Relaxed point defects in WC (P-6m2)

Each is one defect in a periodic cell, named by the atoms that it adds and removes. Nearby atoms may have rearranged, and its site needn't be the most stable one. Unless it was free, the lattice is the bulk crystal's, which may come from another functional.

Ru in place of one W atom (C32RuW31), relaxed in r2SCAN:
64
Lattice="-7.2811 2.5223 -5.6716 1.4562 7.5668 -5.6716 7.2811 -2.5223 -5.6716" pbc="T T T"
W 0.007 5.043 -14.179
W 2.906 5.044 -14.18
W -1.454 7.574 -14.179
W 1.455 7.566 -14.183
C 1.459 4.198 -12.757
C 4.372 4.21 -12.76
C 0.004 6.728 -12.768
C 2.906 6.73 -12.769
W -1.448 2.523 -11.343
W 1.447 2.523 -11.343
W -2.911 5.045 -11.343
W 0.002 5.043 -11.343
W 2.911 5.048 -11.343
W 5.828 5.038 -11.343
W -4.364 7.574 -11.343
W -1.456 7.569 -11.343
C 0 1.692 -9.94
C 2.913 1.682 -9.932
C -1.458 4.199 -9.926
C 1.459 4.198 -9.929
C 4.372 4.21 -9.926
C 7.27 4.197 -9.938
C -2.918 6.727 -9.926
C 0.004 6.728 -9.919
C 2.906 6.73 -9.918
C -4.36 9.243 -9.94
W 2.908 0.007 -8.509
W -4.373 2.529 -8.505
W -1.46 2.517 -8.508
W 1.46 2.515 -8.509
W 4.37 2.523 -8.508
W -5.821 5.037 -8.505
W -2.911 5.045 -8.507
W 0.007 5.043 -8.507
W 2.906 5.044 -8.506
W -1.454 7.574 -8.507
W 1.455 7.566 -8.503
C 4.368 -0.841 -7.085
C 7.281 -0.83 -7.075
C -2.916 1.687 -7.086
C 0 1.673 -7.097
C 2.912 1.681 -7.089
C 5.823 1.677 -7.089
C -4.368 4.204 -7.083
C -1.449 4.203 -7.088
C 1.456 4.203 -7.085
C 4.363 4.205 -7.089
C -0.011 6.72 -7.077
C 2.922 6.72 -7.075
W -0.001 0 -5.672
W 2.91 0.001 -5.672
W -4.373 2.514 -5.672
W -1.454 2.519 -5.672
W 1.456 2.52 -5.672
W -2.909 5.047 -5.672
W -0.004 5.05 -5.672
C 4.368 -0.841 -4.258
C -2.916 1.687 -4.258
C 2.912 1.681 -4.254
C -1.449 4.203 -4.255
C 1.456 4.203 -4.258
C 0 1.673 -4.246
W -1.46 2.517 -2.835
Ru -0.001 0 0
